Relaxed structures: amorphous Al40Zr38Hf22 oxide

A learned potential made each cell by melting and quenching, and DFT then relaxed it at 0 K.

A cell of the glass, with its volume free (Al14Hf8O63Zr13), relaxed in r2SCAN+rVV10:
98
Lattice="10.5269 0 0 0 10.5269 0 0 0 10.5269" pbc="T T T"
Zr 8.192 6.715 0.316
O 5.326 1.903 0.38
Zr 9.643 9.817 0.518
Al 4.106 0.658 0.553
O 3.6 7.504 0.646
Al 3.204 4.137 0.737
O 1.988 5.59 0.77
Al 5.149 8.312 0.789
O 0.09 3.5 0.91
Al 0.232 5.206 0.859
O 0.393 0.802 1.077
O 7.524 2.591 1.321
O 0.626 8.313 1.354
O 2.454 2.706 1.456
O 4.69 4.312 1.62
O 8.556 8.405 1.703
O 7.091 6.094 1.94
O 8.626 0.346 1.974
Hf 9.462 2.209 1.985
O 9.635 6.007 1.984
O 3.899 0.732 2.342
Hf 2.327 7.638 2.277
Zr 5.75 2.423 2.415
O 5.511 8.253 2.502
Al 9.996 7.726 2.651
Zr 5.407 5.738 2.937
O 6.265 0.484 3.154
Zr 2.345 2.017 3.343
O 3.429 6.173 3.28
O 2.868 9.116 3.339
O 0.322 1.559 3.411
Hf 7.931 9.604 3.407
O 9.266 3.58 3.501
O 6.51 4.04 3.468
Hf 8.257 5.356 3.627
O 0.917 6.93 3.636
O 10.125 9.28 3.802
Zr 4.722 9.726 3.814
O 1.525 3.911 3.909
O 8.699 7.437 4.039
O 4.165 2.752 4.06
O 6.535 6.193 4.635
O 8.382 0.48 4.805
Al 10.507 3.834 4.938
Hf 2.373 5.499 4.885
O 6.621 9.183 4.97
Zr 10.399 0.489 5.07
O 2.027 0.903 5.137
O 9.708 5.447 5.111
O 4.407 7.903 5.346
Zr 10.349 7.541 5.375
O 4.628 0.073 5.731
Al 4.745 3.232 5.664
O 6.269 2.412 5.906
O 10.084 2.398 5.893
O 3.931 4.832 5.983
O 1.842 7.136 6.053
Hf 6.219 7.512 6.12
Zr 6.761 0.575 6.306
O 1.259 4.449 6.307
Al 3.222 0.892 6.399
O 0.015 9.369 6.382
O 3.655 2.485 6.916
Zr 3.221 8.319 6.936
O 9.732 7.202 7.339
O 8.7 0.614 7.365
O 6.472 5.829 7.362
O 7.293 8.8 7.523
O 2.639 10.199 7.5
Zr 2.578 4.078 7.818
O 9.206 4.535 7.753
Zr 9.486 2.449 7.877
O 4.973 7.897 7.889
Hf 9.27 9.19 8.007
Al 7.503 4.658 8.198
O 6.059 0.512 8.28
O 0.949 2.623 8.313
Al 10.304 5.826 8.294
O 7.36 2.932 8.412
O 1.499 5.698 8.642
Al 5.636 6.408 8.904
O 2.363 8.139 8.923
O 4.042 5.669 9.137
Al 6.32 9.429 9.066
Al 1.949 9.831 9.089
O 0.235 10.124 9.172
O 2.837 3.404 9.715
O 7.024 5.42 9.709
O 9.165 8.152 9.741
Al 2.657 6.594 9.783
Hf 7.164 1.651 9.934
O 9.295 1.883 9.888
O 7.792 10.208 9.914
O 9.809 5.705 10.004
O 2.64 0.512 10.14
O 6.303 7.739 10.07
Zr 1.188 2.093 10.303
O 5.055 9.821 10.473

A cell of the glass, with its volume free (Al14Hf8O65Zr14), relaxed in r2SCAN+rVV10:
101
Lattice="10.7705 0 0 0 10.7705 0 0 0 10.7705" pbc="T T T"
O 6.098 6.206 0.013
O 8.258 8.203 0.156
O 2.532 6.452 0.487
Zr 4.706 1.612 0.565
O 6.731 2.229 0.738
Al 9.209 1.749 0.789
Hf 1.478 10.719 0.923
O 0.179 1.468 0.976
O 2.791 9.152 1.019
O 2.7 1.555 1.067
O 9.586 5.881 1.163
O 10.345 9.787 1.438
O 9.812 3.475 1.536
O 2.871 4.141 1.489
Zr 1.148 3.118 1.749
O 7.288 4.393 1.707
Zr 10.093 7.698 1.905
Zr 6.404 6.301 1.975
O 8.453 1.028 2.261
O 5.327 0.919 2.406
Al 8.942 4.704 2.521
O 4.773 5.479 2.549
Zr 2.512 5.967 2.479
O 1.131 7.745 2.703
Hf 6.954 2.393 2.826
Al 2.671 8.949 2.821
Al 9.349 10.419 2.826
O 0.689 5.018 2.951
O 1.739 10.483 3.05
O 8.278 6.256 3.23
O 8.827 8.786 3.218
O 3.443 7.477 3.428
O 6.036 7.84 3.362
O 5.249 3.06 3.724
O 0.911 2.611 3.771
O 8.473 3.448 3.8
O 4.032 9.768 4.006
Al 4.678 4.643 4.142
O 10.089 0.188 4.328
O 2.957 4.812 4.345
Zr 4.77 0.861 4.354
Hf 1.284 0.855 4.608
Zr 7.608 7.72 4.585
Al 4.556 8.151 4.612
O 6.717 1.249 4.792
Hf 1.071 4.451 4.94
O 3.086 1.494 5.245
O 5.561 5.705 5.204
Al 8.825 3.323 5.523
O 7.923 9.368 5.718
O 9.971 4.599 5.775
O 5.769 8.269 5.922
O 1.073 6.224 5.958
O 10.528 8.386 6.019
O 3.248 7.957 6.063
O 8.109 6.464 6.185
Hf 9.599 10.308 6.205
O 7.307 3.758 6.289
O 0.934 0.031 6.403
Al 1.508 7.883 6.419
O 9.089 1.825 6.457
O 1.487 3.131 6.454
Al 6.697 5.374 6.476
O 4.79 2.743 6.726
Hf 6.524 1.886 6.815
O 5.225 0.033 6.891
Al 3.102 2.427 6.983
Zr 10.032 6.456 7.036
Al 6.606 9.594 6.962
O 7.656 0.164 7.6
Zr 4.554 7.459 7.644
O 2.774 0.941 7.99
O 6.036 5.987 7.985
O 1.12 7.768 8.142
Al 1.053 0.404 8.201
Al 0.987 3.533 8.176
O 10.074 10.435 8.184
O 10.692 4.955 8.377
O 6.248 8.567 8.404
Al 4.152 10.674 8.356
O 2.729 3.611 8.488
O 9.087 7.731 8.483
Hf 8.934 1.475 8.645
O 0.22 1.988 8.579
O 7.067 2.538 8.667
O 3.623 9.014 8.671
O 3.399 6.402 8.938
Hf 7.329 7.161 9.417
O 8.18 5.279 9.48
O 4.857 0.466 9.836
O 1.218 10.16 9.752
Zr 2.19 7.993 9.887
Zr 9.748 9.211 9.902
O 8.948 2.935 10.166
Zr 6.813 3.865 10.242
Zr 3.107 4.707 10.183
O 8.925 0.38 10.342
O 4.797 3.545 10.392
Zr 9.962 4.709 10.367
O 1.099 4.017 10.483
O 0.24 7.822 10.728

A cell of the glass, with its volume free (Al14Hf8O63Zr13), relaxed in r2SCAN+rVV10:
98
Lattice="10.4423 0 0 0 10.4423 0 0 0 10.4423" pbc="T T T"
O 6.172 4.936 0.119
O 9.911 2.542 0.29
Al 7.689 8.449 0.343
O 6.129 7.659 0.471
O 2.15 2.806 0.634
O 1.429 8.068 0.596
Al 8.793 1.17 0.711
O 9.39 8.145 0.715
O 1.501 0.244 0.835
O 1.36 5.511 0.798
O 8.827 5.698 0.769
Al 0.172 9.524 0.77
O 3.794 0.688 1.53
Zr 5.801 0.921 1.57
O 5.226 2.765 1.564
O 7.284 9.395 1.779
O 9.769 0.191 1.98
Hf 0.954 2.026 1.988
O 7.678 3.937 2.046
O 3.879 8.349 1.976
Zr 2.454 6.794 2.258
O 7.727 1.33 2.392
Hf 5.583 4.472 2.373
Al 8.271 5.585 2.406
O 3.905 5.501 2.527
O 6.685 6.254 2.718
Hf 5.747 8.068 2.687
O 9.921 3.182 2.999
Zr 3.32 10.072 3.185
O 1.871 3.376 3.313
O 5.438 10.104 3.28
O 1.628 0.803 3.579
Zr 8.326 9.964 3.619
Hf 8.102 2.749 3.738
O 1.168 6.1 3.695
O 9.246 5.71 3.809
O 2.112 8.412 3.754
Al 0.496 4.416 3.886
O 6.284 3.744 4.175
O 4.078 1.617 4.302
O 7.24 8.325 4.31
O 9.911 8.769 4.263
Al 10.252 7.021 4.527
O 4.676 7.637 4.503
Al 2.555 2.448 4.626
O 9.496 1.009 4.713
O 7.117 0.951 4.963
Al 2.999 8.131 5.313
O 3.523 9.834 5.286
Zr 0.785 10.32 5.341
O 0.28 4.075 5.583
Zr 5.154 0.608 5.697
O 8.212 3.282 5.784
O 2.985 3.747 5.798
Zr 6.24 7.323 5.842
O 5.06 5.607 5.949
O 1.81 1.53 6.034
Zr 6.323 4.122 6.244
O 10.252 6.591 6.266
O 2.598 6.732 6.319
O 7.621 5.781 6.372
O 1.507 8.832 6.42
Al 3.441 5.258 6.539
O 5.83 9.153 6.535
Hf 8.539 1.356 6.597
O 5.16 2.525 6.772
Hf 9.41 4.715 6.84
O 9.654 10.194 6.991
Al 1.041 7.364 7.299
Zr 2.925 2.527 7.517
O 7.019 0.715 7.713
O 4.348 0.547 7.786
O 9.521 2.568 7.891
O 3.71 4.573 8.129
O 6.965 3.705 8.31
O 5.54 7.187 8.273
Zr 5.532 9.243 8.533
Al 9.235 9.423 8.523
O 1.403 3.664 8.609
O 10.258 8.017 8.569
O 1.645 1.178 8.724
Hf 5.882 1.99 8.773
O 1.718 6.558 8.789
O 9.379 5.117 8.892
Al 0.327 2.316 9.12
O 7.611 8.91 9.079
O 3.973 2.491 9.41
O 3.536 9.057 9.356
Al 2.692 7.632 9.82
O 9.569 0.037 9.914
Al 5.448 6.399 9.874
Zr 3.106 0.606 10.037
Zr 2.697 4.422 9.979
O 5.485 0.297 10.069
Zr 10.371 6.561 10.138
Hf 7.994 4.073 10.16
O 7.373 2.019 10.356
O 3.749 6.335 10.389

A cell of the glass, with its volume free (Al14Hf7O63Zr14), relaxed in r2SCAN+rVV10:
98
Lattice="10.5672 0 0 0 10.5672 0 0 0 10.5672" pbc="T T T"
Al 4.113 3.69 0.001
Zr 10.041 9.322 0.326
O 8.993 3.918 0.41
O 8.91 0.852 0.513
O 0.675 5.843 0.548
O 0.652 2.083 0.678
O 4.003 7.421 0.653
O 6.084 0.306 0.762
O 3.6 2.066 0.875
O 5.688 3.816 1.08
O 3.34 4.988 1.069
O 7.491 6.383 1.058
O 8.23 9.048 1.186
Zr 2.227 7.032 1.406
Al 9.988 5.022 1.453
Al 7.67 0.165 1.6
Zr 4.89 9.055 1.744
O 0.556 8.51 1.821
Al 3.703 1.61 2.625
Hf 4.444 4.359 2.599
O 10.394 3.866 2.701
O 3.128 8.555 2.725
O 9.54 6.19 2.753
Zr 0.645 1.964 2.879
O 6.123 8.251 2.912
O 2.193 0.665 3.038
O 4.599 0.134 3.053
O 2.701 3.138 3.126
O 5.947 5.509 3.159
Zr 7.533 6.837 3.179
O 7.359 0.433 3.337
O 9.896 0.634 3.27
O 5.12 2.601 3.442
O 1.742 6.34 3.417
Zr 0.121 7.852 3.665
O 8.758 8.444 3.925
O 8.082 4.869 4.426
Zr 2.946 9.802 4.509
Zr 10.077 4.726 4.566
O 4.018 4.922 4.628
Hf 5.876 0.912 4.658
O 0.99 9.248 4.696
O 0.675 2.851 4.812
Hf 8.879 10.305 4.796
Al 2.761 6.214 4.871
Hf 6.201 4.618 5.045
Zr 2.727 3.24 5.188
O 3.548 1.331 5.34
O 10.347 6.61 5.344
O 6.554 6.885 5.33
O 3.545 7.669 5.331
O 4.985 9.749 5.337
Al 5.234 8.07 5.712
O 6.279 2.698 5.784
O 7.334 0.262 5.946
O 1.88 5.091 5.95
O 9.859 0.901 6.216
O 9.606 3.886 6.451
O 9.153 9.074 6.557
Al 10.457 2.386 6.818
Al 9.877 7.526 6.783
O 2.45 10.058 6.778
O 3.885 3.402 7.011
O 6.187 4.989 6.974
O 1.599 2.623 7.102
Al 6.886 6.582 7.316
O 8.652 6.381 7.405
O 5.618 7.845 7.426
Zr 3.143 1.304 7.469
Hf 6.094 3.008 7.821
Hf 8.828 0.139 7.88
Al 9.205 4.753 7.905
O 0.677 7.621 7.877
Zr 2.248 4.619 7.972
O 4.857 1.388 8.444
O 7.248 1.31 8.509
Hf 1.822 9.265 8.516
O 9.876 2.074 8.575
O 0.246 5.12 8.61
O 3.136 6.207 8.649
O 7.819 3.982 8.677
O 3.953 9.24 9.003
O 7.731 9.368 9.028
O 10.475 10.004 9.012
O 2.202 0.629 9.229
O 6.732 6.512 9.233
O 5.284 4.125 9.32
Zr 4.682 7.374 9.259
Zr 5.974 10.411 9.379
O 2.671 3.332 9.507
Al 0.38 6.74 9.517
O 9.416 7.541 10.039
O 1.518 8.071 10.188
Al 9.646 2.295 10.339
Al 2.159 1.904 10.403
Al 7.624 7.831 10.368
Zr 7.045 4.746 10.465
O 5.956 8.551 10.493

A cell of the glass, with its volume free (Al14Hf8O63Zr13), relaxed in r2SCAN+rVV10:
98
Lattice="10.3431 0 0 0 10.3431 0 0 0 10.3431" pbc="T T T"
O 10.153 7.695 0.013
O 2.576 0.286 0.12
O 9.586 3.863 0.155
O 9.316 0.032 0.345
O 2.17 3.605 0.363
Hf 8.755 2.038 0.77
Al 2.553 5.264 0.826
Zr 9.818 5.833 0.895
O 6.335 5.708 0.97
Zr 5.699 3.932 1.237
Al 9.478 8.819 1.212
Zr 1.76 1.88 1.34
O 7.349 8.741 1.292
Al 6.399 10.216 1.261
Hf 2.937 9.115 1.517
Al 6.248 7.337 1.567
O 4.441 7.604 1.728
O 7.197 1.28 1.942
O 1.845 6.384 2.026
O 3.887 4.907 2.099
O 4.867 10.126 2.133
O 10.268 1.995 2.189
O 0.82 9.101 2.224
O 9.259 7.334 2.274
O 7.524 3.726 2.362
O 2.671 0.565 2.693
O 4.931 2.69 2.93
O 9.912 4.996 2.928
Al 3.532 6.597 2.879
O 2.106 3.188 3.114
O 6.721 6.952 3.243
Al 4.437 1.024 3.348
Al 6.898 2.382 3.485
Zr 0.497 7.296 3.567
Al 3.649 3.965 3.745
O 2.696 8.139 3.665
Hf 7.906 5.29 3.935
Zr 0.1 3.079 4.015
O 8.514 1.908 4.29
O 3.864 5.763 4.388
Zr 1.754 10.088 4.444
O 6.024 0.962 4.597
O 6.559 3.848 4.585
Al 6.522 7.708 4.812
O 3.529 0.911 4.913
O 0.204 8.913 4.922
O 9.26 6.74 5
O 0.946 1.443 5.052
O 9.112 4.205 5.242
O 1.433 6.422 5.229
O 4.934 8.325 5.207
O 7.576 9.046 5.322
O 3.982 3.455 5.478
O 1.271 3.865 5.606
O 6.822 6.15 5.561
Hf 3.191 7.206 5.827
Zr 7.759 1.064 5.912
Zr 4.765 10.148 6.107
O 2.718 9.286 6.187
Zr 5.704 4.525 6.33
Hf 0.039 5.344 6.267
Zr 2.439 2.413 6.42
Hf 9.179 8.412 6.385
O 9.234 0.112 6.866
O 4.48 6.157 7.029
O 7.126 2.793 7.09
O 6.405 0.242 7.354
O 3.974 1.098 7.635
O 9.992 6.887 7.569
O 1.435 1.02 7.705
O 2.314 7.153 7.769
O 10.062 4.1 7.93
O 6.962 5.328 7.916
O 4.902 3.564 8.03
O 7.752 8.332 8.011
O 4.571 8.925 7.955
O 2.231 3.519 8.181
O 0.707 9.111 8.48
Zr 2.656 9.875 8.463
Al 6.274 9.2 8.624
Hf 10.066 0.532 8.725
Zr 5.883 1.89 8.701
Hf 8.227 3.984 8.716
Al 7.387 6.789 8.801
Zr 4.103 6.963 8.862
Al 0.838 7.339 8.911
O 8.462 1.791 8.988
Al 3.616 3.628 9.244
Al 0.824 3.741 9.347
O 5.977 7.599 9.559
O 8.44 5.848 9.776
O 6.087 0.109 9.878
O 0.531 1.961 9.934
O 3.852 5.28 9.913
O 1.13 5.632 9.866
O 2.796 8.173 9.995
O 6.972 3.162 10.128
O 4.548 2.563 10.315

A cell of the glass, with its volume free (Al14Hf8O63Zr13), relaxed in r2SCAN+rVV10:
98
Lattice="10.6693 0 0 0 10.6693 0 0 0 10.6693" pbc="T T T"
O 9.655 2.361 0.181
O 3.111 1.045 0.297
Al 5.425 8.641 0.372
O 0.449 10.609 0.396
Zr 5.087 1.413 0.46
O 7.279 5.611 0.504
Zr 2.925 7.124 0.506
O 3.12 4.885 0.579
O 0.878 6.265 0.63
Zr 8.187 3.839 0.813
Zr 1 4.272 0.754
O 3.715 9.016 0.8
O 8.812 7.673 1.371
Al 10.622 7.575 1.518
Hf 2.219 10.367 1.5
Hf 9.861 0.919 1.606
O 4.651 2.948 1.848
O 1.467 8.492 1.793
O 9.926 4.459 1.91
Al 7.337 6.76 1.928
O 6.091 8.137 2.086
O 8.368 10.506 2.182
O 5.675 0.676 2.268
O 1.009 1.087 2.528
O 1.84 3.75 2.493
O 3.349 6.657 2.483
O 7.329 3.37 2.62
O 5.669 5.672 2.643
Zr 3.772 4.564 2.718
Al 5.837 2.4 3.066
O 0.204 6.889 3.154
Al 6.956 10.495 3.187
O 8.173 5.888 3.26
O 9.595 2.14 3.382
Al 9.886 5.481 3.388
Al 5.083 7.253 3.433
O 2.839 10.1 3.388
Zr 0.88 2.573 3.919
Zr 2.116 8.094 3.878
Al 6.751 4.997 4.024
O 6.812 1.433 4.226
O 5.281 3.729 4.236
O 3.011 2.071 4.389
Al 8.276 2.43 4.518
O 3.941 7.995 4.52
O 0.023 4.482 4.677
O 2.911 4.69 4.686
O 6.99 9.573 4.678
O 6.245 6.655 4.767
O 7.926 4.085 5.228
Zr 2.763 0.255 5.327
O 1.297 9.487 5.277
O 1.38 7.127 5.602
O 4.688 0.093 5.746
O 0.752 1.616 5.657
O 9.295 7.807 5.677
Hf 3.922 3.167 5.84
O 8.547 1.371 5.919
Zr 7.39 7.941 5.896
Hf 1.407 5.285 5.97
Zr 6.563 0.48 6.23
Al 0.096 8.605 6.284
O 5.715 2.63 6.658
Al 10.095 1.281 6.823
O 3.05 1.644 7.012
Hf 8.708 4.73 7.041
O 10.139 10.174 7.081
O 2.806 4.323 7.199
O 7.311 6.271 7.218
O 10.537 5.505 7.326
O 6.862 9.315 7.372
O 9.66 2.974 7.574
O 0.436 8.084 7.948
O 6.881 0.992 8.28
O 0.369 1.284 8.597
Hf 6.24 2.9 8.586
O 5.272 4.848 8.661
O 7.734 4.274 8.774
Zr 2.502 1.323 8.915
O 2.179 10.085 8.892
Hf 0.159 9.848 9.018
Al 7.059 10.028 9.047
Al 10.435 2.887 9.198
Zr 3.375 4.603 9.18
O 2.263 6.283 9.194
Zr 6.72 6.253 9.234
Hf 0.133 6.508 9.177
O 4.35 2.521 9.331
O 8.788 6.823 9.262
O 8.747 9.913 9.632
O 1.631 3.215 9.661
O 10.197 4.562 9.864
O 6.913 8.237 10.024
O 4.804 7.013 10.321
Al 8.703 8.263 10.349
O 5.745 10.311 10.294
O 10.561 8.233 10.392
O 6.75 2.57 10.62
